Relaxed structures: amorphous In37Sn30Si22Zn11 oxide

A learned potential made each cell by melting and quenching, and DFT then relaxed it at 0 K.

A cell of the glass, with its volume free (In14O63Si8Sn11Zn4), relaxed in r2SCAN+rVV10:
100
Lattice="10.8446 0 0 0 10.8446 0 0 0 10.8446" pbc="T T T"
O 3.854 8.673 0.029
Sn 1.938 3.79 0.145
O 2.639 0.101 0.229
Si 8.077 8.721 0.197
O 0.787 2.045 0.269
O 3 5.518 0.494
Sn 1.906 8.795 0.55
O 8.509 10.261 0.491
O 3.69 2.862 0.776
Sn 5.077 10.008 0.885
Si 1.344 0.711 1.01
Sn 4.803 4.636 1.034
O 0.52 7.235 1.02
O 5.625 6.45 1.143
O 0.401 10.209 1.114
Si 7.519 2.829 1.322
O 9.085 3.362 1.546
O 8.525 7.908 1.53
O 6.477 3.919 1.783
O 0.97 4.201 1.922
O 7.352 1.484 2.195
O 4.77 0.474 2.318
In 1.99 6.129 2.303
O 2.495 8.224 2.399
O 5.958 9.02 2.436
In 9.595 9.482 2.483
O 1.736 1.13 2.563
In 6.9 7.113 2.677
In 3.703 2.129 2.788
O 3.928 4.272 2.914
Sn 10.162 4.162 3.272
O 9.284 0.531 3.52
O 8.685 5.581 3.52
Si 7.932 1.483 3.726
O 0.418 5.936 3.667
O 8.365 8.357 3.91
O 0.398 9.646 3.887
Zn 5.461 10.155 3.903
Sn 0.411 0.744 4.136
O 8.464 2.939 4.191
O 0.296 2.692 4.334
O 6.042 6.086 4.26
O 2.974 6.445 4.367
In 2.226 8.555 4.502
O 3.566 10.173 4.564
O 6.734 0.863 4.661
Sn 4.411 4.949 4.742
Zn 9.787 6.918 4.799
O 4.062 1.783 4.863
O 5.867 3.528 5.102
In 7.545 4.781 5.079
Si 7.7 8.603 5.377
O 2.627 4.03 5.459
Sn 1.381 5.65 5.494
O 6.095 8.809 5.457
Si 3.333 0.523 5.62
O 1.728 0.849 5.712
O 10.319 4.878 5.664
O 0.709 7.582 5.749
O 8.439 9.961 5.82
Zn 1.308 2.819 6.093
O 8.265 7.287 6.159
Sn 5.8 1.902 6.253
O 3.134 8.571 6.506
O 4.738 5.558 6.612
In 4.959 7.638 6.889
O 10.109 0.514 6.995
O 4.195 0.641 7.036
O 7.875 4.321 7.066
Si 8.562 10.839 7.141
O 7.431 1.192 7.348
O 1.687 5.56 7.488
O 0.211 2.858 7.671
In 9.932 4.686 7.682
In 1.773 7.692 7.77
O 5.396 2.913 7.979
Zn 8.298 7.69 8.096
Si 0.055 1.3 8.224
In 3.595 4.849 8.2
O 10.19 6.692 8.159
O 6.416 7.25 8.319
O 8.256 9.881 8.412
O 1.488 0.677 8.568
O 3.651 6.932 8.689
Sn 6.85 4.06 8.771
In 3.477 1.194 9.207
O 2.761 3.221 9.186
O 9.678 1.397 9.342
O 8.634 4.59 9.511
O 1.068 8.313 9.598
In 7.468 0.486 9.745
O 5.347 4.871 9.821
In 5.212 7.197 10.046
O 8.85 7.778 9.979
O 5.317 0.405 10.073
O 0.334 4.742 10.074
Sn 10.596 6.765 10.102
In 9.81 3.12 10.463
O 7.403 2.47 10.55
O 6.513 8.859 10.628

A cell of the glass, with its volume free (In14O63Si8Sn11Zn4), relaxed in r2SCAN+rVV10:
100
Lattice="10.8725 0 0 0 10.8725 0 0 0 10.8725" pbc="T T T"
O 8.63 5.298 0.022
O 5.149 0.513 0.15
O 9.469 9.991 0.364
Sn 2.551 7.563 0.681
O 2.093 5.595 0.81
O 4.43 6.614 0.852
O 2.151 1.701 0.955
O 6.705 8.091 1.034
O 0.473 7.881 1.071
Si 7.541 1.575 1.165
Sn 4.151 1.737 1.333
O 8.994 2.035 1.635
O 7.245 0.046 1.705
O 6.307 2.383 1.837
Si 5.688 7.033 1.789
In 8.399 9.144 1.933
In 8.778 5.52 2.091
O 6.431 5.631 2.167
Zn 1.391 4.773 2.35
O 9.562 7.507 2.594
O 2.154 8.256 2.566
O 3.935 3.145 2.782
O 10.456 4.348 2.812
Si 0.329 8.211 2.764
O 4.362 0.358 2.873
O 10.846 9.851 2.957
O 5.152 7.784 3.138
Sn 5.884 3.84 3.203
O 7.893 4.026 3.412
Sn 9.419 2.653 3.456
In 3.591 9.333 3.608
In 6.43 0.278 3.712
O 0.305 1.667 3.718
O 7.601 9.297 3.862
Si 0.531 0.091 4.07
Zn 3.409 1.586 4.23
O 2.045 4.937 4.168
O 2.135 10.79 4.33
O 8.341 1.078 4.415
O 0.465 7.71 4.362
O 5.879 2.199 4.524
O 5.002 4.642 4.91
O 7.627 6.386 4.89
O 3.298 7.756 5.031
In 6.283 7.905 4.995
O 5.129 9.898 5.022
Zn 8.885 9.595 5.271
Sn 3.444 5.829 5.374
O 10.574 10.594 5.443
O 9.537 3.391 5.456
In 0.718 3.972 5.472
Si 10.817 7.279 5.84
O 10.364 5.706 5.861
O 3.534 2.184 6.056
Sn 8.423 5.217 6.198
In 8.205 1.915 6.313
Sn 5.352 3.04 6.286
O 9.568 8.126 6.396
Zn 2.43 8.735 6.392
O 7.207 9.167 6.531
O 5.1 6.608 6.646
O 7.195 3.756 6.7
O 2.407 4.803 6.78
O 0.957 2.439 6.88
O 1.207 7.296 6.862
In 5.542 10.281 7.011
O 6.327 1.37 7.197
In 0.272 0.496 7.32
O 1.977 10.239 7.411
O 3.908 8.583 7.788
O 9.291 1.315 7.874
Sn 2.638 2.89 7.863
O 8.236 5.99 8.112
Si 4.791 7.227 8.139
O 4.645 3.298 8.164
In 8.154 8.313 8.17
In 1.57 5.959 8.517
O 10.19 9.882 8.635
O 4.646 10.843 8.705
O 6.084 7.796 8.94
O 10.582 5.282 8.955
O 3.802 6.26 8.991
Sn 2.917 9.905 9.142
O 2.335 1.308 9.187
O 7.454 10.088 9.245
In 5.622 1.789 9.362
O 2.154 4.09 9.363
Si 9.217 5.873 9.509
O 1.645 7.868 9.627
Sn 9.05 0.453 9.679
O 9.34 7.535 9.742
O 10.71 1.526 10.211
Sn 10.804 8.839 10.252
O 7.576 1.714 10.388
Si 1.354 1.147 10.534
In 3.728 4.812 10.542
In 5.853 9.463 10.463
O 1.431 10.329 10.543
O 4.711 3.103 10.809
O 3.778 9.01 10.772

A cell of the glass, with its volume free (In14O63Si8Sn11Zn4), relaxed in r2SCAN+rVV10:
100
Lattice="10.8013 0 0 0 10.8013 0 0 0 10.8013" pbc="T T T"
O 10.298 1.564 0.042
Zn 7.378 5.12 0.038
O 3.337 7.72 -0.001
O 6.102 0.497 0.082
O 3.925 2.048 0.13
Sn 10.318 7.107 0.061
O 0.454 8.918 0.093
O 9.363 5.346 0.35
In 8.143 1.133 0.355
O 6.008 8.661 0.367
O 1.95 0.104 0.476
O 8.821 10.012 0.698
O 1.204 6.305 0.919
Zn 4.752 7.133 1.338
In 2.142 8.943 1.314
In 4.153 4.1 1.443
O 6.3 5.913 1.357
O 9.118 7.702 1.542
Sn 3.017 1.222 1.743
O 3.889 10.214 1.926
O 2.399 3.103 2.065
O 10.321 3.6 2.099
Si 9.15 9.229 2.141
In 6.013 10.091 2.169
O 7.413 1.082 2.309
O 5.241 2.657 2.369
O 7.689 3.77 2.509
O 3.729 5.776 2.631
Si 6.75 2.467 2.831
Zn 1.817 6.296 2.818
In 7.238 7.035 2.874
O 10.489 9.639 2.911
Si 9.132 4.313 2.961
O 5.277 8.108 3.043
O 7.785 9.139 3.03
O 2.156 8.21 3.223
O 1.812 0.88 3.312
O 9.137 5.899 3.404
In 1.045 2.92 3.701
O 5.221 0.023 4.045
O 1.028 5.108 4.092
O 10.228 1.411 4.213
In 3.803 9.193 4.202
O 6.879 2.343 4.445
O 6.49 5.831 4.434
O 9.449 3.784 4.522
Sn 0.575 10.578 4.477
In 4.365 5.708 4.637
O 3.793 3.782 4.872
Sn 10.263 5.595 5.24
Sn 8.746 2.118 5.406
O 2.308 10.065 5.476
Sn 5.968 0.914 5.654
O 7.901 0.199 5.753
O 1.689 2.431 5.756
O 3.741 7.431 5.781
Si 6.825 6.004 6.034
Si 3.22 2.92 6.077
O 6.831 7.645 6.239
O 10.471 9.912 6.167
O 4.159 1.556 6.306
O 8.271 5.385 6.398
O 10.137 7.203 6.383
O 5.3 9.966 6.549
O 5.468 5.379 6.669
O 7.175 2.48 6.789
O 0.185 4.739 6.876
O 9.895 1.767 7.004
Si 6.198 8.779 7.184
In 3.024 0.038 7.346
Si 3.62 7.519 7.409
Sn 9.023 10.76 7.432
In 0.511 8.437 7.469
O 3.098 3.521 7.585
In 0.783 2.964 7.783
O 2.562 8.718 7.845
In 9.527 5.757 8.108
O 5.055 8.024 8.14
O 7.403 9.394 8.08
O 3.198 6.167 8.168
O 1.41 0.925 8.439
In 4.79 4.45 8.476
Sn 7.619 2.914 8.691
O 9.534 3.732 8.794
O 10.123 9.724 8.765
O 8.192 0.957 9.001
O 5.583 2.395 9.002
O 6.844 4.799 8.976
O 4.237 0.009 9.138
O 0.571 6.784 9.061
O 8.798 7.242 9.457
O 1.16 4.055 9.817
Sn 0.47 0.033 10.024
Si 4.971 1.24 9.982
Sn 2.224 5.892 9.972
Zn 4.498 9.07 9.97
In 7.71 8.843 10.078
O 3.96 4.966 10.391
O 8.008 3.132 10.765
Sn 10.221 3.589 10.789

A cell of the glass, with its volume free (In14O65Si9Sn11Zn4), relaxed in r2SCAN+rVV10:
103
Lattice="11.0528 0 0 0 11.0528 0 0 0 11.0528" pbc="T T T"
Si 0.303 8.427 0.022
O 5.586 0.565 0.14
O 10.298 9.721 0.057
O 0.004 4.246 0.339
O 1.192 1.739 0.419
O 2.987 10.755 0.454
O 3.028 4.054 0.732
O 8.511 4.821 0.744
In 7.158 1.684 0.806
O 5.082 9.11 0.94
O 3.139 7.068 1.049
Si 2.054 0.726 1.3
O 9.124 1.934 1.306
Sn 6.647 4.892 1.289
In 1.431 5.822 1.44
O 5.82 3.132 1.628
O 5.886 6.659 1.589
O 0.606 8.148 1.6
In 10.056 0.133 1.726
Zn 7.164 8.44 1.769
Sn 4.705 10.94 1.848
In 9.839 3.832 2.068
O 3.26 1.403 2.23
O 1 10.972 2.253
Zn 3.477 3.347 2.503
O 10.671 5.835 2.486
Sn 4.348 7.911 2.465
O 8.892 9.447 2.483
O 6.454 0.578 2.716
Sn 10.02 7.703 2.793
O 3.545 9.788 3.1
O 7.585 4.378 3.178
O 2.418 4.922 3.209
O 0.091 2.993 3.384
O 8.283 6.931 3.401
O 6.036 8.675 3.38
Zn 6.263 2.552 3.506
O 9.694 0.823 3.666
Zn 1.835 10.434 4.028
O 4.592 3.28 4.106
O 3.724 7.044 4.103
Si 7.7 5.647 4.208
In 7.965 10.967 4.286
Si 10.767 1.824 4.405
Si 2.743 5.836 4.495
O 10.704 8.367 4.452
O 6.286 6.125 4.807
O 7.383 1.898 4.895
O 0.913 0.895 4.993
O 1.39 6.441 5.139
Sn 6.261 8.078 5.277
O 8.659 5.032 5.422
O 1.774 9.096 5.53
Si 0.685 7.857 5.569
Si 4.355 3.497 5.685
O 6.733 10.043 5.66
O 10.068 2.4 5.826
O 3.555 5.029 5.759
Sn 8.186 3.121 6.145
O 9.436 10.632 6.101
O 3.422 2.332 6.279
O 7.964 7.868 6.403
O 5.786 3.606 6.455
O 4.69 8.14 6.502
O 10.912 7.588 6.948
In 10.96 0.692 7.016
In 9.103 6.268 7.18
In 3.023 9.376 7.154
Sn 8.089 9.762 7.23
O 1.835 0.097 7.504
Sn 4.217 6.375 7.476
O 2.517 7.381 7.68
O 6.138 6.008 7.773
O 7.998 3.881 7.911
O 7.595 0.751 7.955
Sn 3.172 1.505 8.059
O 10.588 5.167 8.275
Sn 6.014 3.98 8.519
O 4.012 4.68 8.583
O 6.611 9.369 8.579
O 10.036 1.525 8.717
O 1.762 2.652 8.745
In 0.847 6.746 8.704
O 9.359 9.307 8.739
O 3.944 10.498 8.718
O 4.99 2.081 8.762
O 8.35 6.472 9.095
In 5.868 0.182 9.182
Si 8.529 1.357 9.187
In 6.63 7.435 9.412
O 4.526 7.433 9.541
O 7.598 2.47 9.935
O 1.525 8.666 10.047
In 9.581 5.189 10.096
O 1.853 5.551 10.146
Si 8.868 9.581 10.236
O 8.346 0.098 10.362
O 5.974 4.959 10.402
Sn 1.576 3.454 10.481
O 10.611 7.131 10.477
In 3.524 9.034 10.472
In 3.94 5.633 10.595
O 7.842 8.561 10.978

A cell of the glass, with its volume free (In14O65Si8Sn12Zn4), relaxed in r2SCAN+rVV10:
103
Lattice="10.8929 0 0 0 10.8929 0 0 0 10.8929" pbc="T T T"
O 1.331 7.256 0.067
O 3.614 6.035 0.174
O 6.812 6.939 0.24
O 2.641 0.661 0.544
In 6.844 9.51 0.532
Sn 2.135 2.633 0.596
O 1.191 4.461 0.602
Sn 5.53 5.541 0.593
O 9.42 5.672 0.664
O 5.138 0.153 0.937
Si 2.796 7.272 0.93
O 8.745 8.528 0.902
O 3.519 8.656 0.949
O 6.642 4.102 1.514
O 10.739 10.717 1.613
O 3.952 2.454 1.663
In 0.289 6.175 1.709
In 9.116 1.109 1.833
O 9.637 3.117 1.769
Si 3.993 0.775 1.913
O 1.263 2.262 2.304
Zn 8.433 4.568 2.314
O 2.264 6.629 2.374
O 6.154 9.22 2.445
O 5.167 6.261 2.5
Si 8.984 8.506 2.522
O 7.277 1.446 2.683
O 10.454 7.847 2.872
O 2.984 10.788 2.912
Sn 5.917 2.955 2.983
O 8.658 10.003 3.132
In 0.954 0.335 3.305
O 8.077 7.338 3.347
O 10.213 5.075 3.379
O 4.982 1.104 3.45
Sn 0.253 3.251 3.663
In 3.566 5.685 3.79
Sn 6.046 7.654 3.754
Sn 6.736 10.694 3.797
O 9.885 1.674 3.941
O 4.411 3.741 4.032
O 7.374 4.028 4.158
Zn 3.29 9.533 4.421
O 1.708 4.474 4.476
O 4.073 7.785 4.509
O 1.1 9.617 4.593
In 9.843 6.726 4.676
O 1.404 1.846 4.811
In 3.457 1.964 4.849
O 6.36 9.189 5.032
O 6.057 6.126 5.198
O 7.035 0.984 5.471
Si 7.122 4.931 5.527
O 3.702 0 5.776
In 8.96 1.535 5.765
O 3.155 5.789 5.909
Si 0.203 9.448 5.918
O 8.593 5.608 5.955
O 9.922 8.312 5.981
Si 1.795 4.935 6.074
O 0.356 5.72 6.274
O 10.164 10.746 6.382
O 4.501 2.425 6.646
In 4.452 7.191 6.641
O 6.753 3.973 6.768
O 9.779 3.111 6.885
In 5.535 0.453 6.971
O 1.288 9.017 7.063
O 1.964 3.808 7.213
Zn 2.846 10.202 7.488
Sn 9.803 5.208 7.615
O 4.584 9.052 7.586
O 6.952 9.968 7.632
O 1.512 1.165 7.859
O 6.059 7.072 7.898
In 9.022 9.687 7.923
Sn 3.16 2.3 8.058
O 2.318 6.677 8.339
Sn 10.847 2.224 8.383
Si 6.175 8.638 8.362
O 9.19 0.943 8.544
O 4.085 0.604 8.636
O 6.672 1.772 8.663
Sn 6.859 3.857 8.734
O 8.204 5.348 8.84
O 10.247 6.835 8.825
Sn 1.006 8.061 8.901
O 0.004 4.181 9.026
O 7.875 8.376 9.07
O 10.466 9.417 9.427
O 2.154 9.624 9.464
Si 7.992 1.43 9.589
In 2.054 5.191 9.666
O 2.919 3.288 9.751
O 5.388 4.466 9.799
O 5.647 9.137 9.848
O 8.393 2.97 9.975
Sn 8.585 6.924 10.209
In 3.936 10.138 10.341
O 0.368 1.868 10.365
In 0.728 10.673 10.657
O 7.978 0.424 10.862
Zn 10.054 3.812 10.89

A cell of the glass, with its volume free (In14O64Si8Sn11Zn5), relaxed in r2SCAN+rVV10:
102
Lattice="10.9674 0 0 0 10.9674 0 0 0 10.9674" pbc="T T T"
O 2.357 0.696 0.276
O 3.136 7.624 0.251
O 9.787 10.515 0.354
O 5.306 1.801 0.728
O 3.039 4.54 0.84
Sn 7.97 9.645 0.777
O 0.403 7.054 0.882
Sn 0.597 0 1.14
O 4.773 9.612 1.212
O 0.221 1.957 1.326
Si 1.833 7.738 1.254
Zn 4.011 0.534 1.387
Sn 1.883 3.063 1.369
Zn 4.8 4.711 1.525
O 1.62 9.32 1.521
Sn 7.07 2.158 1.557
O 9.22 5.715 1.872
O 7.514 0.149 2.192
O 6.507 4.146 2.155
O 8.061 8.407 2.413
O 2.271 6.771 2.495
O 2.985 1.842 2.597
In 7.367 6.14 2.574
O 5.367 6.765 2.611
O 0.738 4.03 2.708
In 0.152 5.977 2.848
O 8.472 2.679 2.875
Zn 5.4 8.759 2.895
O 10.759 0.089 3.059
In 10.441 2.306 3.261
O 3.896 4.396 3.401
In 9.646 9.365 3.467
O 5.752 1.728 3.628
O 0.139 7.979 3.692
Sn 3.702 6.329 3.893
O 3.718 8.433 4.025
Sn 3.956 2.552 4.247
In 7.116 0.224 4.396
In 7.045 3.393 4.369
O 7.677 5.385 4.552
O 6.161 9.375 4.561
O 3.216 0.063 4.877
O 1.957 5.95 4.916
O 10.804 3.161 5.119
O 10.165 6.01 5.059
Si 3.405 9.476 5.21
O 8.8 10.108 5.236
O 8.05 1.85 5.393
O 2.533 2.615 5.634
O 5.305 3.462 5.585
O 4.953 6.338 5.569
Sn 0.644 7.439 5.55
Si 8.731 5.745 5.773
Zn 1.753 0.872 5.999
O 2.02 8.905 5.971
In 6.136 7.986 6.229
O 10.742 0.605 6.251
In 1.477 4.326 6.263
Sn 9.644 2.444 6.533
Si 9.844 10.224 6.522
O 8.1 7.014 6.562
O 10.457 8.724 6.573
O 4.319 9.221 6.61
O 8.787 4.445 6.766
Sn 5.048 4.852 7.011
O 0.919 6.29 7.176
O 3.181 4.787 7.668
O 2.078 0.133 7.822
O 0.31 3.29 7.767
O 6.842 8.956 7.855
Sn 2.809 9.288 7.961
O 9.208 10.312 8.011
O 8.566 2.151 8.141
O 6.235 3.82 8.24
O 5.54 6.526 8.157
In 8.679 8.253 8.396
O 4.869 0.765 8.568
Si 0.786 6.848 8.688
O 1.37 8.353 8.836
Zn 5.907 10.211 8.813
In 8.183 4.11 8.876
O 10.152 6.867 8.964
In 2.874 1.254 9.307
Si 0.103 3.106 9.414
O 3.911 2.954 9.549
In 8.972 0.751 9.641
O 10.853 1.524 9.63
In 5.834 2.225 9.614
O 4.041 9.415 9.559
O 1.533 5.885 9.699
Si 5.993 6.369 9.724
Sn 3.088 4.711 9.774
O 9.987 4.22 9.942
O 7.54 5.862 9.895
O 1.521 3.301 10.196
O 7.187 10.73 10.263
O 4.965 5.321 10.419
O 8.552 8.191 10.536
O 7.714 2.513 10.611
O 5.753 7.764 10.586
In 9.57 6.347 10.913
Si 4.385 8.6 10.938
